Relaxed structures: MgS0.5625Se0.4375/Cd0.5Mg0.5Se on InP(110)

Each layer is strained to the substrate's lattice, and an alloy is one quasirandom cell.

A superlattice of the two layers (Cd16Mg48S18Se46), relaxed in r2SCAN:
128
Lattice="8.3226 0 0 0 11.77 0 0 0 33.5074" pbc="T T T"
S 6.243 4.419 0.968
Mg 4.169 5.795 1.007
Mg 8.317 5.793 1.037
S 2.083 10.295 0.997
Se 6.24 10.293 0.995
Mg 0.066 11.719 1.03
S 2.082 4.463 1.062
Mg 4.096 11.724 1.06
S 0.022 1.519 2.926
Mg 6.241 2.852 2.875
S 4.143 7.321 2.938
Mg 2.083 8.728 2.902
S 4.139 1.519 2.968
Mg 2.082 2.921 2.979
S 0.021 7.32 2.972
Mg 6.241 8.659 2.97
Mg 0.001 0.05 4.899
Se 6.233 4.397 4.932
Mg 0.071 5.827 4.928
Mg 4.092 5.845 4.901
Se 2.095 10.329 4.931
Se 6.227 10.329 4.937
Mg 4.159 0.107 4.986
S 2.092 4.394 4.961
Se 0.021 1.523 6.998
S 4.139 1.517 7.021
Mg 6.178 2.931 7.041
Mg 2.143 2.997 6.997
Se 0.021 7.325 7.009
Se 4.14 7.325 6.998
Mg 6.242 8.805 6.989
Mg 2.081 8.871 7.038
Mg 4.091 0.028 9.01
S 2.091 4.406 9.022
S 6.231 4.4 9.014
S 2.093 10.321 9.018
Se 6.229 10.327 9.041
Mg 0.069 11.745 9.049
Mg 0 5.765 9.05
Mg 4.161 5.782 9.054
Mg 6.24 2.851 10.927
Mg 2.085 8.734 10.918
S 0.021 1.523 10.961
S 4.139 1.521 10.978
Mg 2.082 2.919 10.989
S 0.022 7.313 10.976
S 4.139 7.322 10.972
Mg 6.239 8.666 11.011
Mg 0 0.038 12.918
Mg 0.069 5.826 12.946
Mg 4.093 5.842 12.933
Se 2.094 10.335 12.936
Mg 4.159 0.098 12.993
S 2.092 4.394 12.97
Se 6.23 4.405 12.971
Se 6.227 10.334 12.981
Se 0.01 1.541 14.983
S 4.15 1.488 15.035
Mg 6.165 2.9 15.047
Mg 2.159 2.951 14.978
Se 0.007 7.395 14.972
Se 4.151 7.384 14.978
Mg 2.083 8.875 15.038
Mg 6.237 8.857 15.062
Mg 4.166 0.103 17.089
Se 2.096 4.332 17.13
Se 2.151 10.315 17.137
Cd 8.303 0.041 17.163
Se 6.232 4.315 17.174
Cd 8.32 5.921 17.167
Cd 4.169 5.953 17.199
Se 6.159 10.271 17.189
Se 8.273 7.413 19.344
Se 4.164 1.31 19.353
Se 8.321 1.377 19.446
Cd 2.103 2.945 19.375
Cd 6.22 2.956 19.432
Se 4.231 7.352 19.435
Cd 2.114 8.919 19.387
Mg 6.227 8.925 19.373
Se 2.131 4.453 21.538
Mg 4.181 0.004 21.558
Se 6.177 4.404 21.636
Mg 4.171 5.956 21.571
Cd 8.299 5.961 21.555
Se 2.089 10.333 21.628
Se 6.241 10.272 21.553
Mg 8.309 11.755 21.579
Se 4.231 1.38 23.723
Se 8.267 1.441 23.677
Cd 2.106 2.941 23.706
Mg 6.231 2.95 23.734
Se 4.161 7.401 23.677
Se 8.317 7.461 23.733
Mg 2.097 8.882 23.734
Mg 6.221 8.894 23.715
Mg 4.174 0.026 25.898
Cd 8.294 0.011 25.903
Se 6.239 4.333 25.878
Se 2.086 4.39 25.912
Cd 4.182 5.977 25.905
Cd 8.305 5.961 25.905
Se 6.17 10.22 25.905
Se 2.138 10.283 25.869
Se 4.163 1.315 28.106
Cd 2.098 2.948 28.116
Cd 6.219 2.966 28.137
Se 8.271 7.416 28.104
Cd 2.11 8.918 28.136
Mg 6.228 8.916 28.104
Se 8.316 1.375 28.168
Se 4.228 7.351 28.163
Mg 4.179 0.011 30.308
Mg 8.308 0.001 30.318
Se 2.131 4.455 30.28
Mg 4.17 5.964 30.304
Cd 8.3 5.965 30.305
Se 6.241 10.271 30.278
Se 6.177 4.4 30.354
Se 2.085 10.33 30.384
Se 8.271 1.433 32.446
Mg 6.23 8.834 32.404
Se 4.219 1.42 32.458
Cd 2.086 2.981 32.469
Mg 6.243 2.986 32.483
Se 4.149 7.344 32.456
Se 0.01 7.388 32.533
Mg 2.093 8.875 32.493
